Relaxed structures: Cu2HfSe3

Films of Cu2HfSe3 with (110) faces were cut to different thicknesses. Each has the bulk's composition, and bare surfaces. Indices refer to the conventional cell of the ordered crystal (C2/m). The in-plane lattice was held at the bulk's, and all atoms relaxed.

The (110) surface of Cu2HfSe3 (C2/m), 3.7 Å film, relaxed in HSE06:
12
Lattice="6.8934 0.0392 0 -1.0547 9.7512 0 0 0 16.1128" pbc="T T F"
Se 4.414 8.085 5.88
Se 1.127 5.511 6.889
Cu 6.298 0.071 7.263
Cu 3.252 6.614 7.311
Se 5.619 2.297 7.359
Hf 6.092 7.251 7.515
Hf -0.245 4.076 8.598
Cu 0.604 1.505 8.85
Cu 2.595 4.713 8.802
Se 0.228 9.031 8.754
Se 4.721 5.816 9.224
Se 1.434 3.243 10.233

The (110) surface of Cu2HfSe3 (C2/m), 3.7 Å film, relaxed in PBEsol:
12
Lattice="6.7288 0.0001 0 -1.0833 9.5905 0 0 0 16.1128" pbc="T T F"
Se 4.203 7.951 5.904
Se 1.101 5.37 6.856
Cu 6.157 0.018 7.297
Se 5.405 2.195 7.406
Cu 3.143 6.5 7.372
Hf 5.924 7.077 7.489
Hf -0.278 4.025 8.624
Cu 2.502 4.602 8.741
Se 0.241 8.906 8.706
Cu 0.572 1.493 8.816
Se 4.544 5.731 9.256
Se 1.442 3.15 10.209

The (110) surface of Cu2HfSe3 (C2/m), 3.7 Å film, relaxed in r2SCAN:
12
Lattice="6.8412 -0.0146 0 -1.1224 9.7009 0 0 0 16.1128" pbc="T T F"
Se 4.301 8.008 5.908
Se 1.087 5.479 6.875
Cu 6.272 0.006 7.292
Se 5.497 2.19 7.388
Cu 3.203 6.538 7.352
Hf 6.009 7.164 7.525
Hf -0.294 4.05 8.588
Se 0.219 9.024 8.725
Cu 0.566 1.507 8.821
Cu 2.513 4.676 8.761
Se 4.628 5.735 9.238
Se 1.414 3.206 10.205

The (110) surface of Cu2HfSe3 (C2/m), 7.5 Å film, relaxed in HSE06:
24
Lattice="6.8934 0.0392 0 -1.0547 9.7512 0 0 0 19.8437" pbc="T T F"
Se 4.44 8.222 5.842
Se 1.15 5.345 6.852
Cu 3.143 6.691 7.035
Hf -0.742 7.085 7.276
Se 5.818 2.295 7.538
Cu 4.83 9.595 7.869
Cu 0.931 1.381 8.433
Cu 2.737 4.811 8.643
Se 0.41 8.851 8.626
Hf 0.024 3.902 9.033
Se 4.85 5.877 9.033
Se 2.232 2.806 9.789
Se 3.62 9.29 10.055
Se 1.002 6.219 10.81
Hf 5.828 8.194 10.81
Se 5.441 3.245 11.218
Cu 3.114 7.285 11.201
Cu 5.976 0.963 11.41
Cu 1.022 2.501 11.975
Se 1.089 0.05 12.306
Hf -0.299 4.972 12.568
Cu 2.709 5.405 12.808
Se 4.702 6.751 12.992
Se 1.412 3.874 14.002

The (110) surface of Cu2HfSe3 (C2/m), 7.5 Å film, relaxed in PBEsol:
24
Lattice="6.7288 0.0001 0 -1.0833 9.5905 0 0 0 19.8437" pbc="T T F"
Se 4.212 8.087 5.935
Se 1.103 5.187 6.922
Cu 3.019 6.562 7.18
Hf -0.767 6.95 7.299
Se 5.571 2.154 7.648
Cu 4.681 9.325 8.005
Cu 0.846 1.356 8.546
Se 0.464 8.734 8.556
Cu 2.445 4.975 8.956
Se 4.673 5.749 9.09
Hf -0.06 3.809 9.153
Se 2.228 2.757 9.799
Se 3.417 9.099 10.045
Hf 5.705 8.048 10.691
Se 0.973 6.107 10.754
Cu 3.201 6.882 10.888
Cu 5.882 0.911 11.297
Se 5.181 3.123 11.288
Cu 0.964 2.532 11.839
Se 1.158 0.112 12.195
Hf -0.317 4.907 12.545
Cu 2.626 5.295 12.663
Se 4.543 6.669 12.921
Se 1.433 3.77 13.909

The (110) surface of Cu2HfSe3 (C2/m), 7.5 Å film, relaxed in r2SCAN:
24
Lattice="6.8412 -0.0146 0 -1.1224 9.7009 0 0 0 19.8437" pbc="T T F"
Se 4.261 8.166 5.907
Se 1.066 5.319 6.89
Cu 3.044 6.63 7.139
Hf 6.012 7.052 7.29
Se 5.685 2.187 7.542
Cu 4.698 9.463 7.964
Cu 0.85 1.383 8.438
Se 0.383 8.844 8.586
Cu 2.5 4.971 8.862
Hf -0.078 3.852 9.063
Se 4.726 5.797 9.058
Se 2.19 2.788 9.751
Se 3.524 9.19 10.093
Se 0.988 6.181 10.786
Hf 5.792 8.126 10.78
Cu 3.214 7.006 10.982
Se 5.331 3.133 11.258
Cu 5.986 0.894 11.406
Cu 1.016 2.515 11.88
Se 1.152 0.09 12.302
Hf -0.298 4.926 12.553
Cu 2.67 5.348 12.705
Se 4.648 6.659 12.954
Se 1.453 3.811 13.936

The (110) surface of Cu2HfSe3 (C2/m), 11.2 Å film, relaxed in HSE06:
36
Lattice="6.8934 0.0392 0 -1.0547 9.7512 0 0 0 23.5746" pbc="T T F"
Se 4.452 8.178 5.837
Se 1.18 5.303 6.896
Cu 3.147 6.655 7.036
Hf -0.716 7.037 7.247
Se 5.794 2.292 7.573
Cu 4.852 9.583 7.859
Cu 0.978 1.382 8.274
Se 0.479 8.842 8.529
Cu 2.577 5.117 8.985
Hf 0.045 3.826 9.132
Se 4.889 5.865 9.056
Se 2.351 2.772 9.598
Se 3.689 9.357 10.048
Hf 5.85 8.167 10.626
Cu 3.14 7.164 10.782
Se 0.987 6.126 10.862
Se 5.626 3.162 11.363
Cu 1.078 2.376 11.642
Cu 5.833 0.737 11.933
Se 0.23 9.703 12.212
Se 4.869 6.738 12.712
Cu 2.716 5.7 12.793
Hf 0.006 4.698 12.949
Se 2.167 3.507 13.527
Se 4.56 0.342 13.976
Hf 5.811 9.039 14.443
Se 0.967 7 14.518
Cu 3.28 7.748 14.589
Se 5.378 4.023 15.046
Cu 5.933 1.732 15.3
Cu 1.004 3.282 15.716
Se 1.117 0.821 16.002
Hf -0.321 5.788 16.328
Cu 2.709 6.209 16.538
Se 4.676 7.561 16.679
Se 1.404 4.686 17.738

The (110) surface of Cu2HfSe3 (C2/m), 11.2 Å film, relaxed in PBEsol:
36
Lattice="6.7288 0.0001 0 -1.0833 9.5905 0 0 0 23.5746" pbc="T T F"
Se 4.224 8.065 5.978
Se 1.14 5.17 6.962
Cu 3.058 6.529 7.241
Hf -0.738 6.919 7.314
Se 5.576 2.153 7.663
Cu 4.693 9.328 8.036
Cu 0.897 1.348 8.426
Se 0.517 8.72 8.543
Cu 2.4 5.041 9.084
Se 4.7 5.715 9.118
Hf -0.02 3.757 9.219
Se 2.319 2.706 9.671
Se 3.471 9.177 10.112
Hf 5.696 8.031 10.588
Cu 3.114 6.915 10.742
Se 0.913 6.025 10.883
Se 5.376 3.028 11.405
Cu 0.986 2.357 11.634
Cu 5.743 0.664 11.94
Se 0.269 9.585 12.17
Se 4.733 6.587 12.691
Cu 2.531 5.698 12.832
Hf -0.05 4.581 12.987
Se 2.174 3.435 13.462
Se 4.409 0.316 13.903
Hf 5.666 8.855 14.356
Se 0.946 6.897 14.456
Cu 3.245 7.571 14.49
Se 5.129 3.892 15.031
Cu 5.832 1.674 15.149
Cu 0.952 3.284 15.538
Se 1.153 0.868 15.911
Hf -0.345 5.693 16.26
Cu 2.588 6.083 16.333
Se 4.506 7.443 16.612
Se 1.421 4.547 17.597

The (110) surface of Cu2HfSe3 (C2/m), 11.2 Å film, relaxed in r2SCAN:
36
Lattice="6.8412 -0.0146 0 -1.1224 9.7009 0 0 0 23.5746" pbc="T T F"
Se 4.275 8.127 5.911
Se 1.111 5.281 6.92
Cu 3.084 6.583 7.168
Hf -0.794 7.02 7.259
Se 5.683 2.187 7.574
Cu 4.727 9.452 7.961
Cu 0.897 1.373 8.326
Se 0.432 8.827 8.515
Cu 2.444 5.086 9.032
Hf -0.033 3.795 9.144
Se 4.764 5.77 9.06
Se 2.294 2.741 9.614
Se 3.558 9.246 10.093
Hf 5.768 8.09 10.608
Cu 3.133 6.996 10.743
Se 0.927 6.096 10.869
Se 5.516 3.057 11.375
Cu 1.012 2.38 11.638
Cu 5.822 0.661 11.937
Se 0.196 9.685 12.199
Se 4.785 6.645 12.706
Cu 2.58 5.746 12.832
Hf -0.056 4.652 12.967
Se 2.155 3.495 13.481
Se 4.541 0.3 13.96
Hf 5.745 8.946 14.431
Se 0.948 6.971 14.515
Cu 3.268 7.656 14.542
Se 5.28 3.914 15.06
Cu 5.938 1.668 15.249
Cu 0.985 3.289 15.613
Se 1.151 0.854 16.001
Hf -0.335 5.737 16.315
Cu 2.628 6.159 16.406
Se 4.601 7.46 16.655
Se 1.437 4.615 17.664
